Relaxed surfaces of Ta6Mo5Mn (Immm)

Miller indices refer to the conventional cell with roughly a = 4.5 Å, b = 6.4 Å, c = 13.6 Å. A slab's termination, or an adsorbate's site, needn't be the most stable one. Unless it was free, the lattice is the bulk crystal's, which may come from another functional.

A (001) slab (4 Mn, 20 Mo and 24 Ta atoms), relaxed in r2SCAN with the first 16 atoms held:
48
Lattice="6.4161 0 0 0 9.0543 0 0 0 26.3015" pbc="T T F"
Ta 1.617 0.011 11.973
Ta 4.799 0.011 11.973
Mo 0 2.269 12.045
Mo 3.208 2.274 11.98
Ta 1.617 4.538 11.973
Ta 4.799 4.538 11.973
Mo 0 6.796 12.045
Mo 3.208 6.801 11.98
Mn 0 0.016 14.257
Mo 3.208 0.016 14.257
Ta 1.63 2.279 14.257
Ta 4.786 2.279 14.257
Mn 0 4.543 14.257
Mo 3.208 4.543 14.257
Ta 1.63 6.806 14.257
Ta 4.786 6.806 14.257
Ta 1.51 0.003 7.545
Ta 4.906 0.003 7.545
Mo 0 2.267 7.52
Mn 3.208 2.259 7.468
Ta 1.51 4.531 7.545
Ta 4.906 4.531 7.545
Mo 0 6.794 7.52
Mn 3.208 6.786 7.468
Mo 3.208 0.009 9.636
Mo 3.208 4.536 9.636
Mo 0 0.007 9.726
Ta 1.584 2.271 9.733
Ta 4.832 2.271 9.733
Mo 0 4.534 9.726
Ta 1.584 6.798 9.733
Ta 4.832 6.798 9.733
Ta 1.615 0.015 16.54
Ta 4.801 0.015 16.54
Mo 0 2.279 16.488
Mo 3.208 2.278 16.537
Ta 1.615 4.542 16.54
Ta 4.801 4.542 16.54
Mo 0 6.806 16.488
Mo 3.208 6.805 16.537
Ta 1.598 2.279 18.711
Ta 4.818 2.279 18.711
Ta 1.598 6.806 18.711
Ta 4.818 6.806 18.711
Mo 0 0.015 18.756
Mo 3.208 0.014 18.796
Mo 0 4.542 18.756
Mo 3.208 4.541 18.796

A (001) slab (4 Mn, 20 Mo and 24 Ta atoms), relaxed in r2SCAN:
48
Lattice="6.4161 0 0 0 9.0543 0 0 0 26.2733" pbc="T T F"
Mo 0 0.04 7.495
Mo 0 4.568 7.495
Mo 3.208 0.035 7.58
Ta 1.593 2.302 7.576
Ta 4.823 2.302 7.576
Mo 3.208 4.562 7.58
Ta 1.593 6.829 7.576
Ta 4.823 6.829 7.576
Ta 1.595 0.037 9.738
Ta 4.821 0.037 9.738
Mo 0 2.302 9.734
Mn 3.208 2.301 9.722
Ta 1.595 4.564 9.738
Ta 4.821 4.564 9.738
Mo 0 6.829 9.734
Mn 3.208 6.828 9.722
Mo 0 0.039 12.006
Mo 3.208 0.04 11.963
Ta 1.598 2.3 12.019
Ta 4.818 2.3 12.019
Mo 0 4.566 12.006
Mo 3.208 4.567 11.963
Ta 1.598 6.827 12.019
Ta 4.818 6.827 12.019
Ta 1.61 0.042 14.254
Ta 4.806 0.042 14.254
Mo 0 2.303 14.311
Mo 3.208 2.303 14.267
Ta 1.61 4.569 14.254
Ta 4.806 4.569 14.254
Mo 0 6.83 14.311
Mo 3.208 6.83 14.267
Mo 3.208 0.041 16.539
Ta 1.613 2.305 16.536
Ta 4.803 2.305 16.536
Mo 3.208 4.568 16.539
Ta 1.613 6.832 16.536
Ta 4.803 6.832 16.536
Mn 0 0.042 16.551
Mn 0 4.569 16.551
Ta 1.615 0.041 18.698
Ta 4.801 0.041 18.698
Mo 0 2.308 18.693
Ta 1.615 4.568 18.698
Ta 4.801 4.568 18.698
Mo 0 6.835 18.693
Mo 3.208 2.302 18.778
Mo 3.208 6.829 18.778

A (123) slab (6 Mn, 30 Mo and 36 Ta atoms), relaxed in r2SCAN:
72
Lattice="7.8623 0 0 -0.0069 11.0971 0 0 0 26.2921" pbc="T T F"
Mo 3.321 1.834 7.546
Mo 0.667 3.701 7.515
Mo 5.887 5.515 7.532
Mo 3.258 7.364 7.502
Mo 0.586 9.245 7.525
Mn 5.874 11.077 7.497
Ta 0.725 0.972 7.589
Ta 5.867 2.847 7.644
Ta 3.3 4.585 7.622
Ta 0.648 6.459 7.588
Ta 5.854 8.217 7.586
Ta 3.181 10.101 7.583
Mo 7.188 1.835 9.717
Mn 4.589 3.694 9.743
Ta 1.944 8.301 9.744
Mo 4.563 9.206 9.739
Mo 1.955 11.081 9.746
Ta 4.566 0.938 9.756
Ta 2.004 2.775 9.757
Ta 7.192 4.598 9.768
Mo 1.989 5.539 9.785
Ta 4.582 6.412 9.758
Mo 7.194 7.363 9.759
Ta 7.203 10.139 9.753
Ta 0.641 0.915 12.002
Mo 3.267 1.817 12.03
Ta 5.885 2.761 12.002
Mo 0.648 3.679 12.013
Ta 3.285 4.575 12.019
Mo 5.855 5.534 12.017
Ta 0.633 6.441 12.039
Mn 3.272 7.373 12.014
Ta 5.902 8.306 12.027
Mo 0.696 9.223 12.043
Ta 3.285 10.16 12.003
Mo 5.892 11.073 11.997
Mo 4.536 9.223 14.249
Ta 4.606 0.908 14.253
Mo 7.247 1.815 14.275
Ta 1.954 2.774 14.273
Mo 4.591 3.67 14.279
Ta 7.216 4.588 14.29
Mo 1.971 5.532 14.262
Ta 4.598 6.434 14.29
Mo 7.202 7.373 14.295
Ta 1.947 8.286 14.289
Ta 7.193 10.14 14.265
Mn 1.96 11.074 14.278
Ta 0.657 0.937 16.534
Mo 3.25 1.81 16.507
Ta 5.909 2.751 16.524
Mn 0.65 3.655 16.549
Ta 3.235 4.574 16.535
Ta 0.672 6.411 16.536
Mo 3.277 7.365 16.546
Ta 5.892 8.307 16.539
Ta 3.288 10.145 16.548
Mo 5.9 11.084 16.533
Mo 5.913 5.514 16.575
Mo 0.669 9.24 16.553
Ta 7.234 4.502 18.648
Ta 4.591 0.891 18.705
Ta 1.938 2.765 18.67
Mo 1.918 5.515 18.746
Ta 4.514 6.377 18.703
Ta 2.051 8.346 18.709
Ta 7.241 10.229 18.706
Mo 7.215 1.834 18.76
Mo 4.572 3.648 18.777
Mn 7.22 7.369 18.795
Mo 4.646 9.201 18.767
Mo 1.974 11.083 18.79

A (101) slab (8 Mn, 40 Mo and 48 Ta atoms, net moment 2.8 μB), relaxed in r2SCAN:
96
Lattice="6.4161 0 0 0 14.3561 0 0 0 32.0713" pbc="T T F"
Mn 3.208 13.614 7.473
Mo 0 13.728 7.642
Ta 1.569 1.44 8.3
Ta 4.847 1.44 8.3
Ta 1.609 8.709 8.338
Ta 4.807 8.709 8.338
Mo 3.208 3.548 8.871
Mo 0 3.577 8.918
Mo 0 10.7 8.874
Mo 3.208 10.73 8.897
Ta 1.624 5.643 9.58
Ta 4.792 5.643 9.58
Ta 1.562 12.907 9.583
Ta 4.854 12.907 9.583
Mo 3.208 0.681 10.323
Mo 0 7.83 10.265
Mo 3.208 7.871 10.257
Mo 0 0.736 10.36
Ta 1.597 10.021 11.042
Ta 4.819 10.021 11.042
Ta 1.614 2.871 11.055
Ta 4.802 2.871 11.055
Mn 0 5.022 11.714
Mo 3.208 5.013 11.702
Mo 0 12.194 11.74
Mn 3.208 12.207 11.74
Ta 1.61 7.165 12.447
Ta 4.806 7.165 12.447
Ta 1.59 0.005 12.485
Ta 4.826 0.005 12.485
Mo 0 2.207 13.22
Mo 3.208 2.15 13.19
Mo 0 9.308 13.167
Mo 3.208 9.362 13.18
Ta 1.625 4.316 13.897
Ta 4.791 4.316 13.897
Ta 1.578 11.472 13.89
Ta 4.838 11.472 13.89
Mo 0 6.408 14.587
Mo 3.208 6.462 14.589
Mo 0 13.638 14.609
Mo 3.208 13.58 14.585
Ta 1.615 1.427 15.319
Ta 4.801 1.427 15.319
Ta 1.592 8.589 15.305
Ta 4.824 8.589 15.305
Mo 3.208 3.598 16.041
Mo 0 10.749 16.03
Mn 3.208 10.751 16.019
Mn 0 3.595 16.052
Ta 1.616 5.757 16.766
Ta 4.8 5.757 16.766
Ta 1.593 12.919 16.752
Ta 4.823 12.919 16.752
Mo 3.208 0.708 17.462
Mo 0 0.767 17.486
Mo 0 7.884 17.482
Mo 3.208 7.938 17.484
Ta 1.63 2.874 18.182
Ta 4.787 2.874 18.182
Ta 1.583 10.031 18.175
Ta 4.834 10.031 18.175
Mo 0 4.984 18.891
Mo 3.208 5.038 18.904
Mo 3.208 12.139 18.851
Mo 0 12.196 18.881
Ta 1.598 7.181 19.624
Ta 4.818 7.181 19.624
Ta 1.618 14.342 19.587
Ta 4.798 14.342 19.587
Mn 0 2.139 20.331
Mo 3.208 2.152 20.331
Mo 0 9.333 20.369
Mn 3.208 9.324 20.357
Ta 1.611 4.326 21.03
Ta 4.805 4.326 21.03
Ta 1.594 11.476 21.016
Ta 4.822 11.476 21.016
Mo 3.208 13.611 21.711
Mo 0 13.666 21.748
Mo 0 6.476 21.814
Mo 3.208 6.516 21.806
Ta 1.646 1.44 22.488
Ta 4.77 1.44 22.488
Ta 1.584 8.704 22.492
Ta 4.832 8.704 22.492
Mo 0 3.617 23.175
Mo 3.208 3.646 23.198
Mo 0 10.799 23.2
Mo 3.208 10.77 23.153
Ta 1.599 5.637 23.733
Ta 4.817 5.637 23.733
Ta 1.639 12.906 23.772
Ta 4.777 12.906 23.772
Mo 3.208 0.619 24.429
Mn 0 0.732 24.598

A (011) slab (4 Mn, 20 Mo and 24 Ta atoms), relaxed in r2SCAN:
48
Lattice="7.8623 0 0 -2.6249 8.6654 0 0 0 26.5075" pbc="T T F"
Mn -0.525 6.932 7.481
Ta 4.648 6.123 8.12
Ta 5.903 1.768 8.165
Mo 3.318 0.924 8.476
Mo 1.99 5.389 8.478
Ta 0.708 0.205 8.968
Ta -0.604 4.55 8.966
Mo 4.598 3.728 9.374
Mo 3.294 8.092 9.385
Ta 1.995 2.961 9.821
Ta 0.695 7.297 9.896
Mo -0.649 2.169 10.338
Mo -1.967 6.494 10.347
Ta 4.577 1.384 10.821
Ta 3.267 5.696 10.813
Mo 1.984 0.6 11.311
Mo 0.676 4.922 11.312
Ta 5.922 4.14 11.785
Ta 4.608 8.476 11.783
Mo 3.335 3.367 12.309
Mo 2.029 7.697 12.326
Ta 0.682 2.57 12.77
Ta -0.633 6.898 12.782
Mn 4.585 6.102 13.247
Mn 5.897 1.771 13.26
Ta 3.253 0.975 13.725
Ta 1.938 5.302 13.737
Mo 0.591 0.175 14.182
Mo -0.716 4.505 14.199
Ta 4.56 3.733 14.722
Ta 3.249 8.062 14.725
Mo 1.944 2.95 15.196
Mo 0.636 7.273 15.197
Ta -0.647 2.177 15.695
Ta -1.958 6.488 15.686
Mo 4.586 1.379 16.16
Mo 3.268 5.704 16.169
Ta 1.924 0.575 16.611
Ta 0.624 4.912 16.686
Mo 5.884 4.145 17.133
Mo 4.563 8.446 17.123
Ta 3.223 3.323 17.541
Ta 1.912 7.668 17.539
Mo 0.629 2.484 18.03
Mo -0.698 6.949 18.032
Ta 4.579 6.104 18.342
Ta 5.834 1.75 18.388
Mn 3.144 0.94 19.027
